Relaxed structures: Im-3m Nb(110) on C2/m AlNbO4(001)

12 cells of Nb(110) on 4 of AlNbO4(001), with [1-11] along [130]; the film is strained by +2.3% and −3.5% in the plane and +1.2% along its normal. The learned potential PET-MAD placed the film on the substrate, for up to three pairs of terminations. DFT then relaxed up to 6 Å on each side of the interface, with the rest of the substrate held and the rest of the film rigid, and the same atoms of each slab alone.

The interface (Al24Nb84O96), relaxed in r2SCAN+rVV10:
204
Lattice="-5.6323 6.0536 0 -9.3872 -6.0536 0 0 0 43.2" pbc="T T F"
O -11.266 -4.011 7.45
O -7.511 -4.011 7.45
O -9.388 2.042 7.45
O -5.633 2.042 7.45
O -13.142 -1.78 7.584
O -9.387 -1.78 7.584
O -5.632 -1.78 7.584
O -7.51 4.274 7.584
O -11.264 -0.225 7.707
O -7.51 -0.225 7.707
O -3.755 -0.225 7.707
O -5.632 5.829 7.707
Al -11.264 -2.213 7.831
Al -7.509 -2.213 7.831
Al -3.754 -2.213 7.831
Al -5.632 3.841 7.831
Nb -13.143 0.303 8.098
Nb -9.388 0.303 8.098
Nb -5.633 0.303 8.098
Nb -1.878 0.303 8.098
O -11.266 -2.315 9.621
O -7.511 -2.315 9.621
O -3.756 -2.315 9.621
O -5.633 3.739 9.621
O -13.143 0.436 9.886
O -9.389 0.436 9.886
O -5.634 0.436 9.886
O -1.879 0.436 9.886
Nb -11.267 -2.171 11.404
Nb -7.513 -2.171 11.404
Nb -3.758 -2.171 11.404
Nb -5.635 3.883 11.404
O -13.144 -1.645 11.602
O -9.389 -1.645 11.602
O -5.634 -1.645 11.602
O -7.511 4.408 11.602
Al -13.142 0.291 11.737
Al -9.387 0.291 11.737
Al -5.632 0.291 11.737
Al -1.877 0.291 11.737
O -11.266 -3.939 11.992
O -7.511 -3.939 11.992
O -11.264 -0.053 11.96
O -7.509 -0.053 11.96
O -3.754 -0.053 11.96
O -9.388 2.115 11.992
O -5.633 2.115 11.992
O -5.632 6.001 11.96
O -11.265 -2.005 13.686
O -7.51 -2.005 13.686
O -3.755 -2.005 13.686
O -13.142 0.173 13.717
O -9.387 0.173 13.717
O -5.632 0.173 13.717
O -1.877 0.173 13.717
O -5.632 4.049 13.686
Al -11.265 -0.178 13.928
Al -7.51 -0.178 13.928
Al -3.755 -0.178 13.928
Al -5.632 5.876 13.928
O -9.387 -4.296 14.096
O -11.265 1.757 14.096
O -7.51 1.758 14.096
O -3.755 1.757 14.096
Nb -11.265 -3.77 14.303
Nb -7.51 -3.77 14.303
Nb -9.387 2.283 14.303
Nb -5.632 2.283 14.303
O -11.265 -0.332 15.754
O -7.51 -0.332 15.754
O -3.755 -0.332 15.754
O -5.632 5.721 15.754
O -11.265 -3.629 16.09
O -7.51 -3.629 16.09
O -9.387 2.424 16.09
O -5.632 2.424 16.09
Nb -11.265 -0.191 17.542
Nb -7.51 -0.191 17.542
Nb -3.755 -0.191 17.542
Nb -5.632 5.863 17.542
O -13.142 0.335 17.748
O -9.387 0.335 17.748
O -5.632 0.335 17.748
O -1.877 0.335 17.748
Al -11.265 -3.784 17.916
Al -7.51 -3.784 17.916
Al -9.387 2.27 17.916
Al -5.632 2.27 17.916
O -9.387 -4.134 18.127
O -11.265 1.919 18.127
O -7.51 1.919 18.127
O -3.755 1.919 18.127
O -11.265 -1.957 18.158
O -7.51 -1.957 18.158
O -3.755 -1.957 18.158
O -5.632 4.097 18.158
O -7.515 -0.014 19.84
O -3.761 -0.028 19.821
O -11.267 -3.916 19.87
O -7.499 -3.897 19.879
O -11.263 -0.023 19.879
O -9.386 2.172 19.885
O -5.638 2.155 19.873
O -5.622 6.016 19.863
Al -9.38 -4.259 20.098
Al -7.516 1.809 20.112
Al -3.758 1.795 20.094
O -9.391 -2.322 20.195
Al -11.257 1.803 20.171
O -3.757 3.73 20.237
O -7.513 3.771 20.228
O -5.626 -2.282 20.279
Nb -11.259 -1.811 20.422
Nb -7.52 -1.79 20.421
Nb -3.752 -1.777 20.455
Nb -5.63 4.243 20.452
O -9.356 -4.402 21.916
O -3.775 1.594 21.912
O -7.51 1.761 21.935
O -11.226 1.736 21.989
O -11.245 -1.819 22.216
O -7.624 -1.617 22.199
O -3.712 -1.504 22.258
O -5.624 4.261 22.264
Nb -9.282 -4.314 23.734
Nb -3.679 1.789 23.715
Nb -7.553 2.038 23.746
Nb -11.263 1.821 23.862
Al -11.206 -1.802 24
Al -7.656 -1.575 23.979
Al -4.09 -1.598 23.992
O -9.452 2.628 24.1
Al -5.455 4.22 24.054
O -11.163 -3.994 24.162
O -7.481 -3.692 24.166
O -9.412 -2.157 24.169
O -5.849 -1.779 24.159
O -11.286 -0.028 24.216
O -5.583 2.216 24.207
O -3.613 3.784 24.19
O -14.674 -0.069 24.305
O -7.886 0.218 24.276
O -7.296 3.965 24.525
O -3.674 0.029 24.618
Nb -10.908 -4.293 26.429
Nb -7.424 -3.88 26.411
Nb -12.812 -2.356 26.446
Nb -9.431 -2.014 26.374
Nb -5.998 -1.608 26.387
Nb -2.722 -0.936 26.42
Nb -11.204 0.056 26.386
Nb -7.917 0.347 26.39
Nb -9.706 2.534 26.416
Nb -14.565 -0.174 26.47
Nb -4.711 1.026 26.48
Nb -6.528 3.056 26.466
Nb -9.142 -4.191 28.789
Nb -11.045 -2.159 28.806
Nb -7.709 -1.719 28.795
Nb -4.401 -1.223 28.775
Nb -1.154 -0.671 28.789
Nb -12.885 -0.148 28.811
Nb -9.576 0.292 28.806
Nb -6.298 0.786 28.795
Nb -3.063 1.356 28.777
Nb -11.43 2.308 28.794
Nb -8.162 2.796 28.766
Nb -4.929 3.368 28.811
Nb -10.77 -4.478 31.122
Nb -7.484 -3.973 31.122
Nb -12.647 -2.46 31.122
Nb -9.362 -1.955 31.122
Nb -6.076 -1.451 31.122
Nb -2.791 -0.946 31.122
Nb -14.525 -0.442 31.122
Nb -11.239 0.063 31.122
Nb -7.954 0.567 31.122
Nb -4.668 1.072 31.122
Nb -9.831 2.585 31.122
Nb -6.546 3.089 31.122
Nb -9.13 -4.223 33.49
Nb -5.845 -3.719 33.49
Nb -11.008 -2.205 33.49
Nb -7.723 -1.701 33.49
Nb -4.437 -1.196 33.49
Nb -1.151 -0.692 33.49
Nb -12.885 -0.187 33.49
Nb -9.6 0.317 33.49
Nb -6.314 0.822 33.49
Nb -3.029 1.326 33.49
Nb -8.192 2.84 33.49
Nb -4.906 3.344 33.49
Nb -10.781 -4.476 35.737
Nb -7.495 -3.971 35.737
Nb -12.658 -2.458 35.737
Nb -9.373 -1.953 35.737
Nb -6.087 -1.449 35.737
Nb -2.802 -0.944 35.737
Nb -14.535 -0.44 35.737
Nb -11.25 0.065 35.737
Nb -7.964 0.569 35.737
Nb -4.679 1.074 35.737
Nb -9.842 2.587 35.737
Nb -6.556 3.091 35.737

The strained slab of Im-3m Nb(110) alone (Nb60), relaxed in r2SCAN+rVV10:
60
Lattice="-5.6323 6.0536 0 -9.3872 -6.0536 0 0 0 22.4" pbc="T T F"
Nb -10.768 -4.476 6.543
Nb -7.483 -3.973 6.543
Nb -12.646 -2.458 6.543
Nb -9.361 -1.955 6.543
Nb -6.075 -1.45 6.543
Nb -2.789 -0.945 6.543
Nb -14.523 -0.441 6.543
Nb -11.238 0.063 6.543
Nb -7.953 0.568 6.543
Nb -4.667 1.072 6.543
Nb -9.829 2.585 6.544
Nb -6.544 3.091 6.543
Nb -9.123 -4.224 8.827
Nb -5.838 -3.719 8.827
Nb -11.001 -2.206 8.827
Nb -7.716 -1.701 8.827
Nb -4.43 -1.197 8.827
Nb -1.144 -0.692 8.827
Nb -12.878 -0.188 8.827
Nb -9.593 0.316 8.827
Nb -6.308 0.821 8.827
Nb -3.022 1.326 8.827
Nb -8.185 2.839 8.827
Nb -4.899 3.343 8.827
Nb -10.765 -4.476 11.199
Nb -7.479 -3.972 11.199
Nb -12.642 -2.458 11.199
Nb -9.357 -1.954 11.199
Nb -6.071 -1.449 11.199
Nb -2.785 -0.945 11.199
Nb -14.52 -0.44 11.199
Nb -11.234 0.064 11.199
Nb -7.949 0.569 11.199
Nb -4.663 1.073 11.199
Nb -9.826 2.586 11.199
Nb -6.54 3.091 11.199
Nb -9.125 -4.221 13.567
Nb -5.84 -3.717 13.567
Nb -11.003 -2.204 13.567
Nb -7.717 -1.699 13.567
Nb -4.432 -1.195 13.567
Nb -1.146 -0.69 13.567
Nb -12.88 -0.186 13.567
Nb -9.595 0.319 13.567
Nb -6.309 0.823 13.567
Nb -3.024 1.328 13.567
Nb -8.187 2.841 13.567
Nb -4.901 3.346 13.567
Nb -10.775 -4.474 15.814
Nb -7.49 -3.97 15.814
Nb -12.653 -2.456 15.814
Nb -9.367 -1.952 15.814
Nb -6.082 -1.447 15.814
Nb -2.796 -0.943 15.814
Nb -14.53 -0.438 15.814
Nb -11.245 0.066 15.814
Nb -7.959 0.571 15.814
Nb -4.674 1.075 15.814
Nb -9.837 2.589 15.814
Nb -6.551 3.093 15.814
